Relaxed surfaces of RuTaO4 (I41md)

Miller indices refer to the conventional cell with roughly a = 6.8 Å, c = 5.9 Å. A slab's termination, or an adsorbate's site, needn't be the most stable one. Unless it was free, the lattice is the bulk crystal's, which may come from another functional.

A (100) slab (32 O, 8 Ru and 8 Ta atoms, net moment 8 μB), relaxed in r2SCAN:
48
Lattice="5.887 0 0 0 6.7615 0 0 0 27.878" pbc="T T F"
O 2.915 3.381 7.449
O 5.886 3.381 7.512
Ta 4.366 3.381 8.569
O 1.531 1.347 8.733
O 4.305 1.313 8.74
O 1.531 5.414 8.733
O 4.305 5.448 8.74
Ru 1.467 3.381 8.786
Ru 0.02 0 8.969
Ta 2.87 0 9.16
O 2.961 3.381 10.116
O 5.799 3.381 10.162
O 5.884 0 10.877
O 2.863 0 11.003
Ru 2.927 3.381 12.1
Ta 5.741 3.381 12.108
O 1.366 2.001 12.201
O 4.426 1.972 12.221
O 1.366 4.76 12.201
O 4.426 4.79 12.221
Ru 4.417 0 12.322
Ta 1.264 0 12.419
O 2.828 0 13.65
O 5.864 0 13.792
O 2.92 3.381 14.086
O 5.772 3.381 14.228
Ta 4.208 3.381 15.459
Ru 1.474 3.381 15.556
O 1.482 1.409 15.657
O 4.309 1.379 15.677
O 1.482 5.353 15.657
O 4.309 5.382 15.677
Ta 2.798 0 15.77
Ru 5.87 0 15.778
O 5.807 3.381 16.875
O 2.94 3.381 17.001
O 2.855 0 17.716
O 0.017 0 17.762
Ta 5.814 3.381 18.718
Ru 2.964 3.381 18.91
Ru 4.411 0 19.092
O 4.474 2.034 19.145
O 1.362 2.067 19.138
O 1.362 4.694 19.138
O 4.474 4.728 19.145
Ta 1.423 0 19.309
O 2.942 0 20.366
O 5.859 0 20.429

A (110) slab (24 O, 6 Ru and 6 Ta atoms, net moment 6 μB), relaxed in r2SCAN:
36
Lattice="5.6146 0 0 -2.5282 5.0131 0 0 0 28.858" pbc="T T F"
O 1.354 0.911 7.427
O 2.884 3.474 7.423
Ru 1.486 2.571 8.534
Ta -2.29 4.912 8.505
O -0.179 1.731 9.292
O 1.492 4.459 9.352
O 2.644 1.808 9.853
O -1.182 4.248 9.893
Ru 4.384 2.43 10.812
Ta 2.955 0.144 10.868
O 0.437 3.305 11.745
O 4.508 0.673 11.84
O 3.228 3.185 12.244
O 1.688 0.802 12.28
Ta 1.666 2.611 13.222
Ru -2.462 4.992 13.246
O 0.042 1.822 14.188
O 1.493 4.255 14.213
O -1.314 4.255 14.645
O 2.85 1.822 14.67
Ta -1.141 2.611 15.636
Ru 0.345 4.992 15.612
O 4.495 0.802 16.578
O 0.421 3.185 16.614
O 1.7 0.673 17.018
O 3.244 3.305 17.113
Ta 0.148 0.144 17.99
Ru 1.576 2.43 18.046
O -0.163 1.808 19.005
O 1.626 4.248 18.965
O -1.316 4.459 19.506
O 2.628 1.731 19.566
Ru 4.293 2.571 20.324
Ta 0.518 4.912 20.353
O 4.161 0.911 21.431
O 0.076 3.474 21.435

A (310) slab (40 O, 10 Ru and 10 Ta atoms, net moment 10 μB), relaxed in r2SCAN with the first 24 atoms held:
60
Lattice="5.887 0 0 -2.9435 10.6909 0 0 0 26.3153" pbc="T T F"
Ru -1.478 9.622 11.106
Ta 1.335 9.622 11.106
O 1.385 7.705 11.745
O -1.451 7.76 11.726
O 0.021 2.759 11.899
O 2.857 2.777 11.954
Ta -0.137 6.415 12.175
Ru 2.937 6.415 12.175
O 2.857 10.052 12.396
O 0.021 10.07 12.451
O 1.385 5.125 12.605
O 4.436 5.069 12.623
Ta 1.335 3.207 13.244
Ru 4.409 3.207 13.244
O 1.385 1.29 13.883
O 4.436 1.345 13.865
O 2.965 7.035 14.037
O -0.087 7.054 14.092
Ru 2.937 0 14.313
Ta 5.75 0 14.313
O 2.857 3.637 14.534
O 0.021 3.656 14.589
O -1.558 9.401 14.743
O 1.493 9.346 14.761
O -1.535 9.522 7.218
O 1.474 9.489 7.172
O 2.906 4.875 7.727
O 0.007 4.921 7.778
Ru -0.017 8.401 7.946
Ta 2.914 8.672 8.021
O -1.608 7.168 8.224
O 1.539 7.18 8.259
Ta 4.362 5.243 8.794
Ru 1.461 5.347 8.97
O 4.311 3.273 9.49
O 1.51 3.401 9.483
O 0.027 9.103 9.728
O 2.875 9.275 9.824
Ru 0.038 2.104 10.058
Ta 2.819 2.201 10.196
O 1.535 0.75 10.325
O 2.966 5.724 10.264
O -0.083 5.763 10.283
O 4.287 0.806 10.352
Ru 1.448 7.495 15.341
Ta -1.518 7.55 15.53
O 1.518 5.657 16.094
O 3.043 0.624 16.196
O -0.132 0.652 16.184
O 4.294 5.541 16.162
Ta 2.788 4.27 16.276
Ru 0.06 4.284 16.502
O -0.014 7.888 16.57
O 2.898 7.922 16.593
O 1.541 2.968 17.095
O 4.282 3.207 17.197
Ru 1.48 1.042 17.403
Ta 4.367 1.318 17.586
O 2.979 0.967 18.745
O -0.052 1.081 18.69
